Relaxed structures: P-3m1 MgCl2(0001) on C2/m As2Te3(001)

8 cells of MgCl2(0001) on 3 of As2Te3(001), with [14-50] along [1-30]; the film is strained by +1.3% and −3.6% in the plane and +1.3% along its normal. The learned potential PET-MAD placed the film on the substrate, for up to three pairs of terminations. DFT then relaxed up to 6 Å on each side of the interface, with the rest of the substrate held and the rest of the film rigid, and the same atoms of each slab alone.

The interface (36 As, 64 Cl, 32 Mg and 54 Te atoms), relaxed in r2SCAN+rVV10:
186
Lattice="-6.0325 -7.3267 0 6.0325 -7.3267 0 0 0 67.2" pbc="T T F"
As -1.996 -7.676 7.612
As 2.025 -7.676 7.612
As 0.014 -0.349 7.612
Te 0.003 -12.551 8.46
Te -2.008 -5.224 8.46
Te 2.014 -5.224 8.46
Te -4.007 -8.746 9.05
Te 0.014 -8.746 9.05
Te 4.036 -8.746 9.05
As -4.025 -6.027 10.429
As -0.003 -6.027 10.429
As 4.018 -6.027 10.429
Te -2.01 -10.848 11.525
Te 2.012 -10.848 11.525
Te 0.001 -3.521 11.525
Te -0.002 -14.357 12.181
Te -2.012 -7.03 12.181
Te 2.009 -7.03 12.181
As 0 -11.829 13.278
As -2.011 -4.503 13.278
As 2.011 -4.503 13.278
Te -4.022 -9.211 14.737
Te 0 -9.211 14.737
Te 4.022 -9.211 14.737
Te -4.022 -5.407 15.209
Te 0 -5.407 15.209
Te 4.022 -5.407 15.209
As -2.011 -10.3 16.235
As 2.011 -10.3 16.235
As 0 -2.974 16.235
As 0 -14.109 17.489
As -2.011 -6.782 17.489
As 2.011 -6.782 17.489
Te 0 -11.675 18.515
Te -2.011 -4.349 18.515
Te 2.011 -4.349 18.515
Te -4.022 -7.872 18.987
Te 0 -7.872 18.987
Te 4.022 -7.872 18.987
As -4.022 -5.253 20.447
As 0 -5.253 20.447
As 4.022 -5.253 20.447
Te -2.011 -10.048 21.532
Te 2.011 -10.048 21.532
Te 0 -2.721 21.532
Te 0 -13.552 22.182
Te -2.011 -6.225 22.182
Te 2.011 -6.225 22.182
As 0 -11.02 23.267
As -2.011 -3.693 23.267
As 2.011 -3.693 23.267
Te -4.022 -8.401 24.727
Te 0 -8.401 24.727
Te 4.022 -8.401 24.727
Te -2.011 -11.924 25.199
Te 2.011 -11.924 25.199
Te 0 -4.597 25.199
As -2.011 -9.491 26.225
As 2.011 -9.491 26.225
As 0 -2.164 26.225
As 0 -13.299 27.479
As -2.011 -5.972 27.479
As 2.011 -5.972 27.479
Te 0 -10.866 28.505
Te -2.011 -3.539 28.505
Te 2.011 -3.539 28.505
Te -4.022 -7.062 28.977
Te 0 -7.062 28.977
Te 4.022 -7.062 28.977
As -2.011 -11.77 30.436
As 2.011 -11.77 30.436
As 0 -4.443 30.436
Te -2.009 -9.265 31.553
Te 2.009 -9.263 31.553
Te 0.001 -1.941 31.56
Te 0.001 -12.771 32.151
Te -2.027 -5.441 32.159
Te 2.026 -5.443 32.16
As 0.001 -10.286 33.275
As -2.015 -2.968 33.292
As 2.014 -2.971 33.294
Te -0.003 -7.555 34.431
Te -4.049 -7.576 34.565
Te 4.047 -7.571 34.557
Te -0.001 -3.79 35.219
Te -2.005 -11.029 35.279
Te 2.004 -11.025 35.285
As -1.969 -8.54 35.999
As 1.969 -8.533 35.996
As -0.004 -1.334 36.043
Cl -0.06 -10.898 39.194
Cl -3.112 -9.084 39.232
Cl 2.986 -9.084 39.249
Cl -0.062 -7.246 39.192
Cl -3.075 -5.411 39.203
Cl 2.958 -5.424 39.2
Cl -0.062 -3.571 39.229
Cl -0.063 -14.551 39.257
Mg 0.937 -12.725 40.605
Mg -2.088 -10.914 40.587
Mg 0.929 -9.076 40.59
Mg -2.089 -7.242 40.588
Mg 3.949 -7.234 40.633
Mg 0.934 -5.414 40.586
Mg -2.078 -3.592 40.622
Mg 0.921 -1.747 40.644
Cl -1.093 -12.72 41.997
Cl 1.919 -10.905 41.992
Cl -1.096 -9.075 41.972
Cl -4.1 -7.233 42
Cl 1.912 -7.244 41.987
Cl -1.087 -5.424 41.986
Cl 1.927 -3.595 41.994
Cl -1.096 -1.749 42.022
Cl -0.162 -10.908 45.095
Cl -3.178 -9.076 45.095
Cl 2.854 -9.076 45.095
Cl -0.162 -7.244 45.095
Cl 5.87 -7.244 45.095
Cl -3.178 -5.413 45.095
Cl 2.854 -5.413 45.095
Cl -0.162 -3.581 45.095
Mg 0.828 -12.739 46.479
Mg -2.188 -10.907 46.479
Mg 0.828 -9.075 46.479
Mg -2.188 -7.244 46.479
Mg 3.844 -7.244 46.479
Mg 0.828 -5.412 46.479
Mg -2.188 -3.58 46.479
Mg 0.828 -1.749 46.479
Cl -1.198 -12.739 47.862
Cl 1.818 -10.908 47.862
Cl -1.199 -9.076 47.862
Cl -4.215 -7.244 47.862
Cl 1.818 -7.244 47.862
Cl -1.198 -5.413 47.862
Cl 1.818 -3.581 47.862
Cl -1.198 -1.749 47.862
Cl -0.162 -10.908 51.017
Cl -3.178 -9.076 51.017
Cl 2.854 -9.076 51.017
Cl -0.162 -7.244 51.017
Cl 5.87 -7.244 51.017
Cl -3.178 -5.413 51.017
Cl 2.854 -5.413 51.017
Cl -0.162 -3.581 51.017
Mg 0.828 -12.739 52.401
Mg -2.188 -10.907 52.401
Mg 0.828 -9.075 52.401
Mg -2.188 -7.244 52.401
Mg 3.844 -7.244 52.401
Mg 0.828 -5.412 52.401
Mg -2.188 -3.58 52.401
Mg 0.828 -1.749 52.401
Cl -1.198 -12.739 53.784
Cl 1.818 -10.908 53.784
Cl -1.199 -9.076 53.784
Cl -4.215 -7.244 53.784
Cl 1.818 -7.244 53.784
Cl -1.198 -5.413 53.784
Cl 1.818 -3.581 53.784
Cl -1.198 -1.749 53.784
Cl -0.253 -10.908 56.862
Cl -3.269 -9.076 56.862
Cl 2.763 -9.076 56.862
Cl -0.253 -7.245 56.862
Cl 5.78 -7.245 56.862
Cl -3.269 -5.413 56.862
Cl 2.763 -5.413 56.862
Cl -0.253 -3.581 56.862
Mg 0.738 -12.738 58.242
Mg -2.278 -10.906 58.242
Mg 0.738 -9.074 58.242
Mg -2.278 -7.243 58.242
Mg 3.754 -7.243 58.242
Mg 0.738 -5.411 58.242
Mg -2.278 -3.579 58.242
Mg 0.738 -1.748 58.242
Cl -1.286 -12.739 59.632
Cl 1.731 -10.908 59.632
Cl -1.286 -9.076 59.632
Cl -4.302 -7.244 59.632
Cl 1.731 -7.244 59.632
Cl -1.286 -5.412 59.632
Cl 1.731 -3.581 59.632
Cl -1.286 -1.749 59.632

The strained slab of P-3m1 MgCl2(0001) alone (64 Cl and 32 Mg atoms), relaxed in r2SCAN+rVV10:
96
Lattice="-6.0325 -7.3267 0 6.0325 -7.3267 0 0 0 33.6" pbc="T T F"
Cl -0.062 -14.577 6.601
Cl -0.064 -10.914 6.6
Cl -3.08 -9.083 6.599
Cl 2.954 -9.084 6.6
Cl -0.061 -7.252 6.6
Cl -3.08 -5.421 6.601
Cl 2.956 -5.42 6.6
Cl -0.063 -3.59 6.601
Mg 0.928 -12.743 7.993
Mg -2.087 -10.913 7.993
Mg 0.929 -9.082 7.993
Mg 3.946 -7.25 7.992
Mg -2.087 -7.25 7.992
Mg 0.931 -5.417 7.994
Mg -2.087 -3.586 7.992
Mg 0.928 -1.755 7.992
Cl -1.096 -12.746 9.375
Cl 1.923 -10.914 9.374
Cl -1.094 -9.083 9.373
Cl -4.112 -7.251 9.372
Cl 1.922 -7.251 9.374
Cl -1.095 -5.418 9.372
Cl 1.92 -3.587 9.373
Cl -1.094 -1.757 9.375
Cl -0.169 -10.914 12.464
Cl -3.186 -9.083 12.464
Cl 2.847 -9.083 12.464
Cl -0.17 -7.251 12.464
Cl 5.863 -7.251 12.464
Cl -3.186 -5.42 12.464
Cl 2.847 -5.419 12.464
Cl -0.169 -3.588 12.464
Mg 0.821 -12.746 13.848
Mg -2.196 -10.914 13.848
Mg 0.821 -9.082 13.848
Mg -2.196 -7.251 13.848
Mg 3.837 -7.251 13.848
Mg 0.821 -5.419 13.848
Mg -2.195 -3.587 13.848
Mg 0.821 -1.756 13.848
Cl -1.206 -12.746 15.231
Cl 1.81 -10.915 15.231
Cl -1.206 -9.083 15.231
Cl -4.222 -7.251 15.231
Cl 1.81 -7.251 15.231
Cl -1.206 -5.42 15.231
Cl 1.81 -3.588 15.231
Cl -1.206 -1.756 15.231
Cl -0.169 -10.914 18.386
Cl -3.186 -9.083 18.386
Cl 2.847 -9.083 18.386
Cl -0.17 -7.251 18.386
Cl 5.863 -7.251 18.386
Cl -3.186 -5.42 18.386
Cl 2.847 -5.419 18.386
Cl -0.169 -3.588 18.386
Mg 0.821 -12.746 19.77
Mg -2.196 -10.914 19.77
Mg 0.821 -9.082 19.77
Mg -2.196 -7.251 19.77
Mg 3.837 -7.251 19.77
Mg 0.821 -5.419 19.77
Mg -2.195 -3.587 19.77
Mg 0.821 -1.756 19.77
Cl -1.206 -12.746 21.154
Cl 1.81 -10.915 21.154
Cl -1.206 -9.083 21.154
Cl -4.222 -7.251 21.154
Cl 1.81 -7.251 21.154
Cl -1.206 -5.42 21.154
Cl 1.81 -3.588 21.154
Cl -1.206 -1.756 21.154
Cl -0.26 -10.915 24.231
Cl -3.277 -9.083 24.231
Cl 2.756 -9.083 24.231
Cl -0.26 -7.251 24.231
Cl 5.772 -7.251 24.231
Cl -3.277 -5.42 24.231
Cl 2.756 -5.42 24.231
Cl -0.26 -3.588 24.231
Mg 0.731 -12.745 25.611
Mg -2.286 -10.913 25.611
Mg 0.731 -9.081 25.611
Mg -2.286 -7.25 25.611
Mg 3.747 -7.249 25.611
Mg 0.731 -5.418 25.611
Mg -2.286 -3.586 25.611
Mg 0.731 -1.754 25.611
Cl -1.293 -12.746 27.001
Cl 1.723 -10.914 27.001
Cl -1.293 -9.083 27.001
Cl -4.309 -7.251 27.001
Cl 1.723 -7.251 27.001
Cl -1.293 -5.419 27.001
Cl 1.723 -3.588 27.001
Cl -1.293 -1.756 27.001
